Relaxed structures: Cmcm VB(001) on Cmmm BiTi8O7(010)

2 cells of VB(001) on 1 of BiTi8O7(010), with [100] along [001]; the film is strained by −0.6% and −2.5% in the plane and +0.5% along its normal. The learned potential PET-MAD placed the film on the substrate, for up to three pairs of terminations. DFT then relaxed up to 6 Å on each side of the interface, with the rest of the substrate held and the rest of the film rigid, and the same atoms of each slab alone.

The interface (16 B, 2 Bi, 14 O, 16 Ti and 16 V atoms), relaxed in r2SCAN+rVV10:
64
Lattice="3.0122 0 0 0 7.7975 0 0 0 40.32" pbc="T T F"
O 1.508 2.413 6.654
O 1.51 5.392 6.655
Ti 0.003 1.487 7.467
Ti 0.004 6.32 7.467
O 1.508 0.005 7.562
Ti 1.509 3.904 7.867
Ti 1.507 0.005 9.55
O 1.509 3.905 9.9
Ti 0.004 2.479 10.012
Ti 0.005 5.33 10.012
O 1.51 1.419 10.914
O 1.511 6.388 10.915
O 0 0 12.92
Ti 1.506 1.369 12.92
Bi 0 3.899 12.92
Ti 1.506 6.428 12.92
O 1.506 1.374 14.929
O 1.506 6.423 14.929
Ti 0 2.465 15.787
Ti 0 5.332 15.787
O 1.506 3.899 15.887
Ti 1.506 0 16.348
Ti 1.506 3.863 17.893
O 1.506 7.792 18.3
Ti 0 6.338 18.402
Ti 0 1.463 18.478
O 1.506 2.498 19.343
O 1.506 5.27 19.251
Bi 0 7.757 21.084
O 0 3.917 21.327
Ti 1.506 5.243 21.315
Ti 1.506 2.488 21.614
V 1.506 0.193 23.39
B 0 1.874 23.374
V 0 4.149 23.395
B 1.506 5.748 23.468
B 0 0.867 24.82
V 1.506 2.538 24.812
B 1.506 4.763 24.89
V 0 6.422 24.884
V 1.506 0.238 26.337
B 0 1.875 26.331
V 0 4.123 26.361
B 1.506 5.767 26.37
B 0 0.88 27.825
V 1.506 2.523 27.824
B 1.506 4.776 27.842
V 0 6.428 27.839
V 1.506 0.223 29.317
B 0 1.869 29.315
V 3.012 4.122 29.317
B 1.506 5.768 29.315
B 0 0.875 30.796
V 1.506 2.517 30.788
B 1.506 4.774 30.796
V 0 6.416 30.788
V 1.506 0.218 32.311
B 0 1.887 32.276
V 0 4.117 32.311
B 1.506 5.785 32.276
B 0 0.927 33.715
V 1.506 2.467 33.733
B 1.506 4.826 33.715
V 3.012 6.365 33.733

The slab of Cmmm BiTi8O7(010) alone (2 Bi, 14 O and 16 Ti atoms), relaxed in r2SCAN+rVV10:
32
Lattice="3.0122 0 0 0 7.7975 0 0 0 28" pbc="T T F"
O 1.508 2.413 6.52
O 1.51 5.392 6.521
Ti 0.003 1.487 7.333
Ti 0.004 6.32 7.333
O 1.508 0.005 7.428
Ti 1.509 3.904 7.733
Ti 1.507 0.005 9.416
O 1.509 3.905 9.766
Ti 0.004 2.479 9.878
Ti 0.005 5.33 9.878
O 1.51 1.419 10.78
O 1.511 6.388 10.781
O 0 0 12.786
Ti 1.506 1.369 12.786
Bi 0 3.899 12.786
Ti 1.506 6.428 12.786
O 1.506 1.374 14.795
O 1.506 6.423 14.795
Ti 0 2.465 15.653
Ti 0 5.332 15.653
O 1.506 3.899 15.753
Ti 1.506 0 16.214
Ti 1.506 3.899 17.723
O 1.506 0 18.243
Ti 0 1.429 18.332
Ti 0 6.369 18.332
O 1.506 2.555 19.148
O 1.506 5.243 19.148
Ti 1.506 2.521 21.065
Ti 1.506 5.277 21.065
O 0 3.899 21.327
Bi 0 0.001 21.453

The strained slab of Cmcm VB(001) alone (16 B and 16 V atoms), relaxed in r2SCAN+rVV10:
32
Lattice="3.0122 0 0 0 7.7975 0 0 0 24" pbc="T T F"
B 3.011 1.829 6.849
B 1.505 5.728 6.849
V 1.505 0.266 6.856
V 3.011 4.165 6.856
B 3.011 0.859 8.299
V 1.505 2.521 8.252
B 1.505 4.757 8.299
V 3.011 6.419 8.252
V 1.505 0.229 9.772
B 3.011 1.868 9.776
V 3.011 4.127 9.772
B 1.505 5.766 9.776
B 3.011 0.872 11.262
V 1.505 2.516 11.256
B 1.505 4.771 11.262
V 3.011 6.415 11.256
V 1.504 0.214 12.742
B 3.011 1.86 12.74
V 3.011 4.113 12.742
B 1.505 5.759 12.74
B 3.011 0.866 14.221
V 1.505 2.508 14.213
B 1.505 4.765 14.221
V 3.011 6.407 14.213
V 1.505 0.209 15.736
B 3.011 1.878 15.702
V 3.011 4.108 15.736
B 1.505 5.777 15.702
B 3.011 0.919 17.14
B 1.505 4.817 17.14
V 1.505 2.458 17.158
V 3.011 6.357 17.158
